Relaxed structures: amorphous As18Ge16Se55Te11

A learned potential made each cell by melting and quenching, and DFT then relaxed it at 0 K.

A cell of the glass, with its volume free (As18Ge16Se55Te11), relaxed in r2SCAN+rVV10:
100
Lattice="14.5512 0 0 0 14.5512 0 0 0 14.5512" pbc="T T T"
As 8.012 8.584 0.042
Se 4.896 0.751 0.214
Ge 0.423 8.153 0.372
Ge 4.478 12.968 0.424
Se 2.671 3.568 0.615
Se 5.859 9.3 0.866
As 1.428 11.188 1.339
Ge 9.973 4.981 1.585
Se 11.128 9.065 1.696
Se 9.891 2.622 1.846
Se 8.568 11.626 2.046
Ge 6.457 4.705 2.102
Se 12.263 5.295 2.089
Se 12.172 12.664 2.059
Te 14.242 2.41 2.19
Te 0.07 13.22 2.544
Se 8.231 6.226 2.601
Ge 6.427 10.795 2.606
Se 4.507 5.881 2.707
Se 0.34 7.774 2.725
Se 4.631 12.353 2.724
Ge 12.521 7.524 2.809
As 2.078 3.074 2.947
Se 3.038 0.773 3.29
As 11.826 10.672 3.365
Se 6.392 2.89 3.637
Ge 8.705 2.498 3.891
As 9.6 11.4 4.245
Se 8.812 0.242 4.597
Se 8.885 9.163 4.812
Se 0.479 11.092 4.781
Se 11.735 7.215 5.021
As 5.278 5.909 5.067
Te 6.474 9.926 5.064
Se 9.971 4.01 5.209
As 1.851 0.427 5.387
Se 0.913 2.575 5.637
Te 3.538 7.695 5.868
As 1.928 5.55 6.046
Se 3.916 4.17 6.084
Se 12.636 14.216 6.085
Se 4.143 0.363 6.318
Se 0.487 9.086 6.259
Ge 12.728 8.781 6.479
Ge 13.79 12.189 6.518
Se 11.765 10.918 6.762
As 9.159 0.679 6.957
Te 12.871 3.323 7.209
Ge 8.894 4.066 7.331
Se 7.331 2.26 7.376
Se 7.806 6.202 7.399
Se 8.058 13.169 7.53
As 13.917 0.912 7.881
Se 4.385 11.475 8.033
Se 1.206 6.049 8.356
Se 12.177 7.585 8.428
Se 0.466 12.492 8.565
Te 4.476 0.845 8.79
Se 8.835 10.134 8.876
Te 2.23 10.679 9.046
As 9.831 12.338 8.995
Te 10.822 3.895 9.1
Ge 0.234 3.983 9.054
Se 1.601 2.164 9.316
As 4.632 6.133 9.39
As 7.104 6.714 9.676
Ge 10.802 9.045 9.671
As 5.297 12.982 9.729
Se 12.478 0.342 9.799
Se 3.273 13.962 10.556
As 8.97 0.777 10.655
Te 7.842 4.424 10.742
Se 3.929 8.1 10.704
Se 13.468 4.116 11.077
Se 11.893 10.621 11.073
Se 4.675 4.522 11.208
Se 9.203 13.046 11.237
Se 10.37 7.395 11.295
Se 6.662 1.157 11.407
Te 14.428 7.684 11.424
Ge 13.365 1.729 11.523
Se 2.386 4.706 11.776
Ge 2.303 7.068 12.106
As 10.943 9.209 12.842
As 9.56 1.864 12.853
Te 0.77 0.831 12.958
Se 6.619 7.347 13.02
Se 8.815 10.327 13.078
Ge 7.775 5.309 13.202
Se 11.87 1.387 13.365
Se 6.104 12.185 13.427
Ge 6.691 14.486 13.446
Se 13.611 6.693 13.645
Se 10.053 5.51 13.834
Se 2.425 12.307 14.032
Se 8.9 0.026 14.268
As 0.486 3.115 14.326
Se 2.708 7.853 14.334
Se 6.541 3.725 14.475
Se 14.209 10.376 14.52

A cell of the glass, with its volume free (As18Ge16Se55Te11), relaxed in r2SCAN+rVV10:
100
Lattice="14.4503 0 0 0 14.4503 0 0 0 14.4503" pbc="T T T"
Se 8.284 6.191 0.099
Se 3.092 0.058 0.339
Se 0.301 4.166 0.491
Se 8.909 2.517 0.627
Te 11.799 7.091 0.682
Ge 13.166 2.491 1.067
As 0.527 11.854 1.111
Se 4.592 11.08 1.326
Se 13.876 9.666 1.445
Se 10.194 10.323 1.521
Ge 6.88 11.713 1.666
Te 5.51 7.239 1.986
Te 6.9 14.324 1.982
As 13.455 5.465 2.106
Ge 4.298 0.106 2.349
Se 14.386 0.849 2.259
Se 11.739 3.782 2.44
Se 10.567 14.216 2.403
Se 1.576 7.44 3.159
Se 3.813 2.153 3.481
As 6.124 5.214 3.546
Ge 12.639 14.38 3.565
Se 7.365 10.836 3.831
Ge 3.83 7.553 3.951
Se 3.424 13.021 3.959
Te 8.615 6.181 4.118
Se 13.592 12.321 4.214
Se 8.256 2.515 4.293
Ge 9.765 0.676 4.457
Se 1.099 4.208 4.46
Se 12.659 7.006 4.734
Se 3.466 9.682 4.92
As 6.798 12.935 4.905
Ge 0.497 6.445 5.069
Ge 3.157 0.595 5.18
As 9.87 4.072 5.208
Se 11.871 1.224 5.43
Se 4.716 5.879 5.387
Se 10.732 10.054 5.558
Se 8.931 13.484 5.936
Se 0.935 0.787 6.001
As 12.332 11.835 6.207
Te 8.398 7.862 6.462
Ge 0.917 3.144 6.553
As 12.179 8.507 6.693
Se 13.972 10.134 6.73
Se 4.876 0.814 6.837
Ge 4.512 10.08 6.979
Se 6.45 11.727 7.084
Se 1.223 7.056 7.231
Se 13.32 3.777 7.537
Se 9.382 4.217 7.536
Se 2.849 11.756 7.598
Te 7.334 5.717 7.876
Ge 4.67 13.201 7.952
Se 2.681 3.583 8.055
As 13.797 6.04 8.516
Se 5.13 8.479 8.451
Se 13.213 14.376 8.614
Se 8.994 9.455 8.858
Te 1.116 14.176 9.603
Se 5.966 2.832 9.746
As 1.096 3.118 9.844
Se 8.497 0.09 9.912
Se 10.514 6.166 9.972
Se 13.236 8.886 10.001
Se 11.087 11.836 10.133
Se 4.291 5.924 10.232
Te 7.162 10.653 10.232
Se 4.717 13.425 10.307
Se 0.555 5.454 10.498
As 8.676 7.628 10.483
Te 2.659 9.419 10.622
Ge 6.332 0.696 10.706
As 12.068 13.975 10.716
Ge 8.955 12.411 11.013
Ge 11.783 7.647 11.327
Ge 4.537 3.895 11.39
Se 2.559 2.674 11.75
Se 8.943 3.558 11.784
As 14.216 13.41 11.906
Ge 3.829 7.549 11.993
Te 0.573 8.398 12.203
Se 9.924 8.791 12.247
Se 14.146 1.345 12.529
As 6.887 5.957 12.626
As 8.68 1.436 12.93
Se 6.277 0.839 13.027
Se 12.897 6.229 12.965
Se 5.903 8.158 12.99
Se 9.204 12.783 13.41
Se 12.04 1.728 13.566
Se 5.369 4.334 13.557
Se 1.845 11.218 13.59
Se 2.379 7.104 13.777
As 9.863 4.39 13.88
As 3.92 12.383 13.86
As 12.091 10.058 14.375
As 8.436 10.692 14.39
Te 12.751 12.71 14.444

A cell of the glass, with its volume free (As18Ge16Se55Te11), relaxed in r2SCAN+rVV10:
100
Lattice="14.435 0 0 0 14.435 0 0 0 14.435" pbc="T T T"
Se 14.272 10.462 0.055
Te 5.26 6.886 0.736
Te 6.638 3.65 0.787
Se 8.124 10.181 0.996
Ge 10.03 14.05 1.043
As 1.25 12.156 1.099
Se 4.829 0.498 1.176
Ge 12.547 11.445 1.318
Se 11.38 1.504 1.615
Te 1.911 6.329 1.638
Se 8.731 4.753 1.748
Te 5.666 10.858 1.668
As 7.056 1.23 1.76
Se 1.526 1.278 1.993
As 3.669 2.448 2.02
Se 2.662 10.579 2.341
Se 14.258 7.458 2.639
Se 11.466 9.812 2.626
Se 13.933 12.879 2.61
Ge 9.356 10.897 2.849
As 3.758 7.529 3.021
Te 12.958 4.044 3.247
Se 9.644 13.248 3.251
Se 4.889 5.614 4.053
Se 10.038 6.843 4.21
As 7.839 7.962 4.242
As 13.227 6.319 4.504
Te 4.189 2.225 4.592
As 4.491 14.053 4.57
Se 9.345 2.344 4.739
Ge 2.531 11.179 4.658
Se 8.473 10.202 4.931
Se 2.162 13.497 5.022
As 11.721 2.619 5.088
Ge 2.084 7.72 5.207
Se 4.831 10.758 5.237
As 8.122 4.307 5.315
Se 0.912 9.843 5.683
Se 0.606 6.003 6.058
Ge 5.232 6.319 6.275
As 9.823 5.77 6.409
Se 13.16 12.655 6.393
Se 7.246 7.596 6.56
Se 14.395 1.723 6.66
Se 11.692 4.331 6.769
Se 12.098 9.005 6.776
Se 5.368 14.185 6.847
Se 7.245 3.165 7.232
Se 3.566 7.627 7.233
Ge 4.722 11.93 7.308
Se 5.189 4.335 7.631
As 2.005 2.694 7.675
As 9.164 14.079 7.75
Ge 11.996 11.15 7.803
Ge 13.209 0.061 7.87
Se 9.679 11.747 8.022
Se 11.032 1.052 8.26
Se 2.639 11.662 8.421
Se 6.439 10.921 8.618
Ge 13.12 8.439 8.861
Se 0.972 7.844 9.039
Se 3.011 1.096 9.186
Se 1.108 4.072 9.473
Se 11.88 6.53 9.479
Se 5.884 7.548 9.807
Se 14.205 13.633 9.831
Se 12.893 10.574 9.927
Se 9.279 8.967 9.965
As 4.042 5.984 10.117
Se 8.132 14.242 10.155
Se 8.872 4.951 10.329
As 3.668 10.812 10.41
Ge 6.596 12.348 10.531
Te 6.619 1.95 10.732
Ge 1.662 2.172 10.825
As 13.878 1.098 11.242
Ge 7.062 6.154 11.291
Ge 1.265 8.385 11.333
As 9.79 10.894 11.352
Se 4.468 12.947 11.362
Te 13.256 5.617 11.483
Se 1.651 10.733 11.745
Te 10.75 1.954 11.772
Se 5.314 4.568 11.781
As 9.974 7.574 11.839
As 8.512 3.32 12.108
Se 2.996 6.985 12.128
Se 7.593 11.287 12.352
Se 13.762 7.806 12.643
Se 2.836 2.473 12.878
Se 7.883 7.365 13.128
Se 10.64 9.53 13.136
Se 14.413 14.303 13.229
Se 13.883 3.626 13.978
Ge 11.592 2.856 14.099
Te 4.641 9.317 14.056
Se 11.219 12.557 14.103
Ge 0.966 1.782 14.191
Se 8.052 0.115 14.293
Te 10.355 5.164 14.264

A cell of the glass, with its volume free (As18Ge16Se55Te11), relaxed in r2SCAN+rVV10:
100
Lattice="14.4811 0 0 0 14.4811 0 0 0 14.4811" pbc="T T T"
As 10.587 7.582 0.241
Se 14.349 12.714 0.222
As 2.256 6.158 0.346
Se 7.272 7.114 0.565
Se 0.769 8.063 0.695
Se 4.036 11.466 0.76
As 4.255 9.08 1.238
As 10.183 5.287 1.297
Se 6.803 14.191 1.257
Ge 3.262 3.025 1.37
Se 5.413 4.083 1.611
Se 2.49 0.846 1.9
Se 11.937 8.533 2.003
Se 1.61 4.569 2.053
Se 12.382 4.731 2.111
Se 9.614 11.772 2.311
Te 8.533 2.506 2.358
Te 6.618 8.821 2.392
Te 12.258 1.07 2.849
Ge 1.104 8.514 3.022
Ge 7.789 13.061 3.132
Ge 12.649 6.712 3.374
Se 3.339 9.138 3.483
Se 13.096 13.26 3.51
Se 14.118 10.25 3.828
Te 6.585 3.959 3.865
Ge 2.574 0.379 4.233
Ge 10.033 1.437 4.178
Se 2.597 12.491 4.162
Se 0.38 6.643 4.282
Se 6.345 11.528 4.321
As 9.335 7.115 4.358
Se 4.48 6.083 4.875
Se 9.213 9.414 4.997
Se 4.781 0.765 5.085
Se 8.585 14.198 5.055
Ge 4.646 12.895 5.324
Se 11.452 6.701 5.413
Se 0.843 1.316 5.621
Se 10.333 3.249 5.697
Ge 13.842 13.897 5.698
As 6.01 7.749 5.867
Ge 0.362 10.151 6.103
As 7.927 6.143 6.158
Se 2.515 9.201 6.543
As 12.538 2.973 6.692
Se 11.663 14.175 6.673
Ge 3.96 5.562 7.162
Se 0.32 12.274 7.153
As 9.642 9.343 7.384
Se 13.593 8.69 7.534
Se 4.692 3.377 7.617
Se 4.658 12.152 7.597
Se 1.641 5.487 7.681
Se 7.545 10.499 7.717
Se 9.077 7.082 8.01
Ge 1.264 7.803 8.014
Se 5.152 7.377 8.136
As 11.685 1.365 8.396
Se 8.349 3.035 8.366
Te 12.602 4.978 8.396
Te 3.551 14.145 8.822
Se 8.312 13.845 8.943
As 6.321 4.07 9.314
Se 13.627 0.407 9.45
As 1.74 10.621 9.747
Ge 8.068 1.437 10.06
Se 11.035 11.735 10.148
Se 1.707 2.791 10.248
Te 7.465 10.334 10.244
Se 1.742 8.246 10.288
Se 12.223 3.764 10.591
Se 5.951 2.211 10.839
Se 4.101 5.448 10.938
As 8.831 12.513 10.869
Ge 14.003 2.181 10.973
Se 3.784 10.761 11.04
Se 0.015 11.664 11.086
Ge 3.942 13.127 11.19
Te 8.078 5.332 11.819
Se 12.93 8.917 11.778
As 10.772 9.948 11.752
Se 9.582 1.43 11.888
Ge 2.503 4.061 12.074
Se 5.986 13.721 12.282
Te 11.922 6.687 12.643
Se 2.311 13.908 12.705
As 5.627 5.473 12.811
Se 0.794 5.372 13.039
Te 6.032 8.067 13
As 1.375 11.728 13.079
As 8.507 3.149 13.236
Se 13.751 1.792 13.301
Te 12.606 13.946 13.337
Se 3.667 2.582 13.52
Se 7.684 10.753 13.795
Se 10.727 3.793 13.945
Se 11.327 11.07 13.879
Ge 6.022 12.384 14.308
As 9.392 12.379 14.472

A cell of the glass, with its volume free (As18Ge16Se55Te11), relaxed in r2SCAN+rVV10:
100
Lattice="14.6487 0 0 0 14.6487 0 0 0 14.6487" pbc="T T T"
As 7.847 1.37 0.18
Se 13.126 8.441 0.206
Se 3.061 7.491 0.532
Ge 5.326 8.274 0.48
Te 12.965 0.609 0.794
Ge 11.774 6.568 0.868
Te 4.419 11.738 0.94
Se 6.897 6.572 1.041
Ge 8.657 8.172 0.987
Se 4.736 3.856 1.218
Se 2.118 0.675 1.381
Ge 2.469 3.042 1.401
Se 8.092 14.065 1.608
Se 7.933 10.313 1.757
As 0.639 5.894 1.854
Se 10.329 2.374 2.03
Se 13.056 4.995 2.11
Te 12.579 12.959 2.245
As 5.61 9.881 2.299
Se 10.254 7.36 2.514
As 8.828 4.109 2.811
Ge 8.852 0.927 3.269
Se 1.524 4.162 3.292
Se 0.228 7.64 3.48
As 2.221 8.942 3.466
Se 7.13 2.557 3.56
Te 1.542 12.786 3.57
Se 13.579 1.248 4.404
Se 3.242 14.279 4.523
Se 3.956 7.677 4.618
As 13.678 13.532 4.6
Se 10.349 4.238 4.686
Se 6.285 13.111 4.73
As 8.613 12.521 4.935
Se 9.659 0.038 5.292
Te 1.219 10.577 5.278
Se 11.781 10.573 5.769
Se 13.261 4.326 6.222
As 8.987 5.438 6.223
Te 3.201 6.146 6.483
Ge 14.031 2.071 6.616
Se 14.479 7.645 6.696
Se 7.525 3.597 6.809
Se 1.685 2.47 6.907
Ge 5.502 13.347 6.983
Se 7.175 9.833 7.088
As 11.853 12.595 7.055
Te 10.817 8.613 7.23
As 2.301 0.145 7.327
Ge 8.531 11.782 7.329
Se 4.575 0.813 7.578
Se 3.998 11.59 7.592
As 0.188 5.498 7.684
Se 14.095 12.229 7.962
Te 10.714 5.031 8.19
As 2.841 8.131 8.272
Se 12.799 1.157 8.463
As 13.125 8.629 8.472
Se 7.293 13.43 8.517
As 5.8 10.618 8.939
As 10.445 11.341 8.859
Ge 7.629 3.951 9.14
Ge 14.255 14.112 9.427
Se 4.853 8.458 9.514
Se 5.349 4.039 9.688
Se 8.846 5.902 9.738
Se 1.808 0.127 9.765
Se 2.278 6.328 9.832
Te 13.069 6.354 9.854
Se 8.535 1.988 10.122
Se 1.201 10.722 10.065
Se 10.142 13.24 10.334
Se 8.795 9.826 10.572
Se 0.575 7.067 11.221
Se 12.417 9.681 11.286
Se 12.047 2.898 11.501
Se 13.466 13.572 11.614
Ge 14.201 11.284 11.676
Se 3.966 12.034 11.678
Ge 9.201 11.683 11.896
As 5.823 3.629 12.009
As 2.554 10.119 12.01
Te 4.332 1.508 12.139
Ge 9.738 2.619 12.071
Se 4.672 5.739 12.389
Se 7.348 12.862 12.836
Se 6.039 9.037 12.992
Se 9.53 0.591 13.272
As 11.179 5.607 13.29
Ge 5.585 11.338 13.271
Se 9.472 8.102 13.355
Se 9.037 4.443 13.455
Ge 11.463 9.462 13.475
Se 12.674 3.685 13.64
Se 0.846 10.898 13.612
Se 10.664 11.606 13.943
Se 1.598 4.019 14.059
Se 0.574 0.385 14.272
Te 5.396 0.404 14.42
Ge 3.591 5.296 14.382

A cell of the glass, with its volume free (As18Ge16Se55Te11), relaxed in r2SCAN+rVV10:
100
Lattice="14.4137 0 0 0 14.4137 0 0 0 14.4137" pbc="T T T"
Se 2.279 0.141 0.111
Te 9.922 3.968 0.184
Se 10.416 0.862 0.268
Ge 0.918 12.63 0.417
Se 1.419 6.568 0.623
As 11.968 9.963 0.749
Ge 7.976 11.262 0.732
Se 4.982 4.884 0.861
Te 9.914 8.378 1.266
Se 6.706 13.207 1.258
As 12.446 14.383 1.318
Te 13.491 3.326 1.514
Se 13.55 8.502 1.864
Te 11.61 5.269 2.04
Ge 1.022 9.968 2.033
As 3.859 7.588 2.322
As 1.862 0.709 2.447
Se 11.034 12.823 2.586
Te 2.776 3.225 2.715
Se 8.849 10.197 2.672
Se 0.563 12.215 2.751
Se 6.151 8.189 2.904
Se 7.504 4.49 3.344
Se 3.961 0.161 3.468
Se 2.467 9.054 3.663
Te 10.938 2.011 3.843
As 3.765 12.179 3.786
Se 3.766 5.905 4.076
Se 7.24 0.825 4.158
Ge 6.138 6.235 4.24
Se 14.136 6.265 4.184
Se 12.37 9.595 4.596
As 10.948 13.92 4.703
Se 5.928 11.752 4.83
Se 1.44 2.794 4.9
Ge 7.009 2.971 5.124
Se 13.329 13.899 5.091
Se 2.189 12.225 5.692
As 0.189 4.598 5.86
As 13.016 7.646 5.911
Ge 6.425 13.806 5.888
Se 4.883 3.516 6.045
Se 10.983 6.334 5.952
Se 11.692 2.704 6.159
Se 6.71 6.804 6.454
Te 11.413 10.677 6.73
As 13.458 1.081 6.82
Se 1.911 5.867 7.027
Te 8.905 9.629 6.991
Se 8.253 3.397 7.097
Se 4.638 0.067 7.302
Se 2.262 9.173 7.358
As 3.499 11.302 7.451
Se 8.138 13.538 7.505
As 6.272 4.707 7.647
Ge 10.095 7.474 7.852
Te 11.646 0.243 8.529
Se 14.235 11.91 8.451
Se 13.353 4.149 8.898
Ge 6.327 14.114 8.943
Ge 1.183 4.994 9.097
Se 4.962 7.662 9.327
Ge 2.031 12.048 9.321
Se 2.557 3.038 9.44
Se 8.842 6.065 9.357
Se 11.819 7.977 9.423
Ge 2.71 8.445 9.566
As 0.847 1.356 9.742
Se 10.855 11.751 10.083
Se 6.758 1.686 10.152
As 12.94 13.021 10.159
Se 5.648 12.358 10.37
Se 2.468 14.121 10.542
Se 1.179 6.888 10.559
Se 2.552 10.366 10.98
Te 10.256 3.043 11.091
As 10.237 7.102 11.057
Ge 12.825 3.598 11.169
Se 5.447 4.685 11.404
Se 8.753 9.009 11.429
As 5.798 7.097 11.51
Se 14.164 1.774 11.917
Te 10.405 0.535 12.11
Ge 10.511 10.435 12.06
As 5.53 1.127 12.181
As 6.703 13.313 12.32
Se 13.102 5.562 12.499
Se 2.135 3.803 12.865
Se 3.908 7.731 12.87
Se 12.432 9.278 12.862
Ge 6.5 4.342 13.505
Se 8.347 5.836 13.661
Se 7.093 2.061 13.796
Ge 3.252 5.663 13.838
Se 9.821 11.97 13.755
Se 13.176 12.997 13.873
Se 6.254 10.085 14.031
As 5.181 12.291 14.004
Ge 0.27 4.701 14.058
Se 1.765 10.472 14.24
